Relaxed structures: P-31m CdAs2O6(10-11) on I-42d CuInSe2(110)

3 cells of CdAs2O6(10-11) on 2 of CuInSe2(110), with [11-2-3] along [1-11]; the film is strained by +4.0% and −2.2% in the plane and −0.6% along its normal. The learned potential PET-MAD placed the film on the substrate, for up to three pairs of terminations. DFT then relaxed up to 6 Å on each side of the interface, with the rest of the substrate held and the rest of the film rigid, and the same atoms of each slab alone.

The interface (As36Cd18Cu22In22O108Se44), relaxed in r2SCAN+rVV10:
250
Lattice="7.1032 0 0 2.323 13.3781 0 0 0 53.76" pbc="T T F"
Se 2.553 0.927 6.679
Se 7.266 7.616 6.679
Se 4.715 4.078 6.846
Se 2.325 10.767 6.846
Cu 2.667 3.074 7.567
In 5.195 6.515 7.55
Cu 7.38 9.763 7.567
In 2.805 13.204 7.55
Cu 3.309 0.126 8.788
Cu 8.022 6.815 8.788
Se 1.193 4.343 8.891
Se 5.906 11.032 8.891
In 5.916 3.265 8.993
In 3.526 9.954 8.993
Se 5.732 0.689 9.123
Se 3.342 7.378 9.123
Se 2.285 0.762 10.892
Se 6.998 7.451 10.892
In 2.359 3.377 11.015
Cu 4.705 6.684 10.999
In 7.072 10.066 11.015
Cu 9.418 13.373 10.999
Se 4.801 4.273 11.149
Se 2.411 10.962 11.149
Se 5.988 0.937 12.94
Se 3.598 7.626 12.94
In 3.552 0 13.063
Cu 5.908 3.345 13.063
In 1.161 6.689 13.063
Cu 3.518 10.034 13.063
Se 1.099 4.08 13.187
Se 5.812 10.769 13.187
Se 4.65 4.08 14.985
Se 2.26 10.769 14.985
In 0 0 15.109
Cu 2.357 3.345 15.109
In 4.713 6.689 15.109
Cu 7.07 10.034 15.109
Se 2.436 0.937 15.232
Se 7.149 7.626 15.232
Se 1.241 4.282 17.031
Se 5.954 10.971 17.031
Cu 3.552 0 17.155
In 5.908 3.345 17.155
Cu 1.161 6.689 17.155
In 3.518 10.034 17.155
Se 5.845 0.735 17.278
Se 3.455 7.424 17.278
Se 2.294 0.735 19.077
Se 7.007 7.424 19.077
Cu 0 0 19.2
In 2.357 3.345 19.2
Cu 4.713 6.689 19.2
In 7.07 10.034 19.2
Se 4.793 4.282 19.324
Se 2.403 10.971 19.324
Se 5.988 0.937 21.122
Se 3.598 7.626 21.122
In 3.552 0 21.246
Cu 5.908 3.345 21.246
In 1.161 6.689 21.246
Cu 3.518 10.034 21.246
Se 1.099 4.08 21.37
Se 5.812 10.769 21.37
Se 2.189 10.764 23.068
Se 4.701 4.075 23.216
Cu 7.071 9.859 23.215
Se 2.381 1.074 23.329
In 4.657 6.687 23.346
In 2.331 13.362 23.267
Cu 2.338 3.524 23.389
Se 7.156 7.499 23.488
Se 5.815 11.016 24.881
Cu 3.54 0.027 25.093
In 3.426 9.983 25.21
In 6.095 3.405 25.348
Se 5.812 0.794 25.396
Se 1.41 4.285 25.496
Se 3.405 7.405 25.549
Cu 8.213 6.772 25.563
Cu 2.615 13.133 26.71
Se 6.767 7.96 27.111
In 6.998 10.5 27.085
Se 2.486 0.188 27.24
In 2.822 2.708 27.162
Se 2.364 10.903 27.339
Cu 4.781 6.676 27.396
Se 4.851 4.277 27.46
O 6.778 11.378 29.06
O 8.203 6.692 29.239
O 2.697 2.466 29.345
O 7.191 2.491 29.329
O 4.092 11.3 29.321
O 5.353 6.82 29.423
As 6.81 7.785 29.637
As 5.336 12.358 29.739
O 4.284 0.413 29.925
O 8.225 9.28 29.873
O 2.486 4.763 30.036
As 1.28 3.395 30.111
Cd 5.058 4.782 30.249
Cd 3.484 9.344 30.234
Cd 6.72 0.434 30.271
O 5.873 9.194 30.364
O 1.967 0.215 30.59
As 7.184 10.458 30.688
As 3.211 1.541 30.828
O 7.335 4.651 30.8
As 1.49 6.069 30.848
O 2.928 7.204 31.145
O 8.567 11.655 31.084
O 4.553 2.739 31.178
O 7.248 7.18 31.349
O 5.884 11.606 31.288
O 1.806 2.56 31.556
O 4.662 5.583 32.346
O 6.3 1.16 32.359
O 7.509 9.994 32.437
O 3.134 10.069 32.35
O 3.599 1.037 32.524
O 1.909 5.578 32.565
As 8.871 11.157 32.845
As 4.941 2.244 32.906
As 3.329 6.702 32.865
O 6.144 3.598 33.15
O 4.552 8.055 33.124
O 2.977 12.523 33.121
Cd 6.947 7.985 33.412
Cd 5.375 12.388 33.4
Cd 1.452 3.549 33.504
O 3.817 3.411 33.715
O 2.237 7.881 33.714
O 7.758 12.329 33.664
As 6.647 0.316 33.952
As 5.033 4.785 33.955
As 3.445 9.235 33.957
O 0.933 1.466 34.326
O 6.437 5.932 34.321
O 4.858 10.378 34.314
O 5.273 1.408 34.482
O 3.68 5.868 34.482
O 2.086 10.327 34.482
O 1.068 4.326 35.501
O 6.578 8.785 35.501
O 4.984 13.244 35.501
O 5.42 4.274 35.675
O 3.827 8.733 35.675
O 9.337 13.193 35.675
As 1.307 0.962 36.036
As 6.817 5.421 36.036
As 5.224 9.88 36.036
O 2.53 2.315 36.3
O 8.039 6.774 36.3
O 6.446 11.233 36.3
Cd 4.914 2.231 36.573
Cd 3.32 6.691 36.573
Cd 8.83 11.15 36.573
O 7.303 2.144 36.863
O 5.709 6.603 36.863
O 4.116 11.063 36.863
As 1.423 3.504 37.109
As 6.933 7.963 37.109
As 5.339 12.423 37.109
O 4.408 0.195 37.474
O 2.815 4.654 37.474
O 8.325 9.114 37.474
O 1.648 0.127 37.642
O 7.158 4.586 37.642
O 5.565 9.046 37.642
O 4.546 3.044 38.661
O 2.953 7.504 38.661
O 8.463 11.963 38.661
O 1.796 2.992 38.835
O 7.305 7.452 38.835
O 5.712 11.911 38.835
As 3.192 4.14 39.196
As 1.599 8.599 39.196
As 7.109 13.058 39.196
O 6.008 1.033 39.461
O 4.415 5.493 39.461
O 2.821 9.952 39.461
Cd 1.289 0.95 39.733
Cd 6.799 5.409 39.733
Cd 5.206 9.869 39.733
O 3.678 0.863 40.023
O 2.085 5.322 40.023
O 7.595 9.781 40.023
As 4.901 2.222 40.27
As 3.308 6.682 40.27
As 8.818 11.141 40.27
O 6.294 3.373 40.634
O 4.7 7.832 40.634
O 3.107 12.292 40.634
O 3.534 3.305 40.802
O 1.94 7.764 40.802
O 7.45 12.223 40.802
O 0.922 1.763 41.821
O 6.431 6.222 41.821
O 4.838 10.681 41.821
O 5.274 1.711 41.995
O 3.681 6.17 41.995
O 2.087 10.63 41.995
As 6.669 2.859 42.355
As 5.076 7.319 42.355
As 3.483 11.778 42.355
O 0.78 4.224 42.613
O 6.29 8.684 42.613
O 4.696 13.143 42.613
Cd 3.16 4.108 42.839
Cd 1.566 8.567 42.839
Cd 7.076 13.026 42.839
O 5.56 4.038 43.177
O 3.966 8.497 43.177
O 2.373 12.957 43.177
As 1.264 0.937 43.446
As 6.774 5.396 43.446
As 5.181 9.855 43.446
O 2.605 2.12 43.83
O 8.115 6.58 43.83
O 6.522 11.039 43.83
O 7.011 2.034 43.961
O 5.418 6.493 43.961
O 3.825 10.952 43.961
O 4.363 0.547 44.833
O 2.769 5.007 44.833
O 8.279 9.466 44.833
O 1.615 0.43 45.189
O 7.124 4.889 45.189
O 5.531 9.348 45.189
As 3 1.616 45.557
As 1.407 6.075 45.557
As 6.916 10.535 45.557
O 4.282 2.964 45.709
O 2.688 7.424 45.709
O 8.198 11.883 45.709
Cd 6.591 2.739 46.05
Cd 4.997 7.198 46.05
Cd 3.404 11.658 46.05
O 2.002 2.856 46.404
As 3.251 4.299 46.374
O 7.512 7.315 46.404
As 1.658 8.758 46.374
O 5.919 11.775 46.404
As 7.168 13.218 46.374
O 6.153 0.713 46.995
O 4.559 5.173 46.995
O 2.966 9.632 46.995
O 3.482 0.804 47.076
O 1.888 5.263 47.076
O 7.398 9.722 47.076
